Relaxed crystal structures

FeGa2S4 (P-3m1), relaxed in r2SCAN+rVV10:
{"group": "P-3m1", "cell": {"a": 3.64, "c": 12.186}, "sites": [["Fe", "1a", 0, 0, 0], ["Ga", "2d", "1/3", "2/3", 0.2864], ["S", "2d", "1/3", "2/3", 0.1063], ["S", "2d", "1/3", "2/3", 0.6306]]}

Cs2FeGaS4 (C2), relaxed in r2SCAN+rVV10:
{"group": "C2", "cell": {"a": 7.364, "b": 12.169, "c": 5.772, "beta": 112.71}, "sites": [["Cs", "2a", 0, 0.36, 0], ["Cs", "2b", 0, 0.6506, 0.5], ["Fe", "2a", 0, 1.0026, 0], ["Ga", "2b", 0, 0.0084, 0.5], ["S", "4c", 0.1846, 0.1075, 0.8454], ["S", "4c", 0.8158, 0.9033, 0.6549]]}

Fe2Ga2S5 (R-3m), relaxed in r2SCAN+rVV10:
{"group": "R-3m", "cell": {"a": 3.628, "c": 44.855}, "sites": [["Fe", "6c", 0, 0, 0.3648], ["Ga", "6c", 0, 0, 0.7752], ["S", "3a", 0, 0, 0], ["S", "6c", 0, 0, 0.7263], ["S", "6c", 0, 0, 0.1313]]}

NiFeGa2S5 (R3m), relaxed in r2SCAN+rVV10:
{"group": "R3m", "cell": {"a": 3.603, "c": 44.506}, "sites": [["Fe", "3a", 0, 0, 0.3658], ["Ni", "3a", 0, 0, 0.6351], ["Ga", "3a", 0, 0, 0.7761], ["Ga", "3a", 0, 0, 0.2275], ["S", "3a", 0, 0, -0.0001], ["S", "3a", 0, 0, 0.7267], ["S", "3a", 0, 0, 0.2769], ["S", "3a", 0, 0, 0.1325], ["S", "3a", 0, 0, 0.8709]]}

Fe3GaS6 (P1), relaxed in r2SCAN+rVV10:
{"group": "P1", "cell": {"a": 6.383, "b": 6.334, "c": 7.039, "alpha": 89.99, "beta": 63.2, "gamma": 119.84}, "sites": [["Fe", "1a", 0.333, 0.667, 0], ["Fe", "1a", 0.6479, 0.3391, 0.0158], ["Fe", "1a", 0.6522, 0.159, 0.5129], ["Ga", "1a", 0.3272, 0.5127, 0.5068], ["S", "1a", 0.74, 0.8775, 0.3926], ["S", "1a", 0.0662, 0.5455, 0.3792], ["S", "1a", 0.3785, 0.1924, 0.3999], ["S", "1a", 0.7206, 0.6991, 0.9044], ["S", "1a", 0.4021, 0.0491, 0.8922], ["S", "1a", 0.0595, 0.3671, 0.8899]]}

Fe2Ga3S7 (P1), relaxed in r2SCAN+rVV10:
{"group": "P1", "cell": {"a": 6.349, "b": 8.318, "c": 5.285, "alpha": 90.19, "beta": 65.24, "gamma": 98.3}, "sites": [["Fe", "1a", 0.8571, 0.2857, 0.5714], ["Fe", "1a", 0.7002, 0.57, 0.1546], ["Ga", "1a", 0.4078, 0.1476, 0.2956], ["Ga", "1a", 0.1278, 0.7136, 0.4396], ["Ga", "1a", 0.558, 0.8596, 0.7325], ["S", "1a", 0.1286, 0.2124, 0.1869], ["S", "1a", 0.5634, 0.3554, 0.4792], ["S", "1a", -0.0033, 0.4989, 0.7588], ["S", "1a", 0.4069, 0.6373, 0.0401], ["S", "1a", 0.8455, 0.7936, 0.3299], ["S", "1a", 0.2607, 0.9312, 0.6349], ["S", "1a", 0.7121, 0.0715, 0.9099]]}

Rb4Fe2S5 (P-1), relaxed in PBE:
{"group": "P-1", "cell": {"a": 6.43, "b": 7.468, "c": 7.961, "alpha": 89.89, "beta": 68.18, "gamma": 77.84}, "sites": [["Rb", "2i", 0.1208, 0.1945, 0.6059], ["Rb", "2i", 0.3416, 0.5944, 0.8565], ["Fe", "2i", 0.2736, 0.0988, 0.0605], ["S", "1a", 0, 0, 0], ["S", "2i", 0.1235, 0.3654, 0.2248], ["S", "2i", 0.4353, 0.8845, 0.204]]}

Rb3FeS3 (P-62m), relaxed in PBE:
{"group": "P-62m", "cell": {"a": 7.847, "c": 4.422}, "sites": [["Fe", "1a", 0, 0, 0], ["S", "3f", 0.2765, 0, 0], ["Rb", "3g", 0.6244, 0, 0.5]]}

Fe2Al3S7 (P1), relaxed in r2SCAN+rVV10:
{"group": "P1", "cell": {"a": 6.356, "b": 8.284, "c": 5.299, "alpha": 90.41, "beta": 65.16, "gamma": 98.17}, "sites": [["Fe", "1a", 0.8571, 0.2857, 0.5714], ["Fe", "1a", 0.6989, 0.5662, 0.155], ["Al", "1a", 0.4093, 0.1453, 0.2972], ["Al", "1a", 0.13, 0.7134, 0.436], ["Al", "1a", 0.5591, 0.8577, 0.731], ["S", "1a", 0.129, 0.2079, 0.1934], ["S", "1a", 0.5587, 0.3519, 0.4825], ["S", "1a", 0.9952, 0.5021, 0.7544], ["S", "1a", 0.4046, 0.6394, 0.0379], ["S", "1a", 0.8448, 0.7888, 0.3372], ["S", "1a", 0.2693, 0.9284, 0.6252], ["S", "1a", 0.7056, 0.07, 0.9094]]}
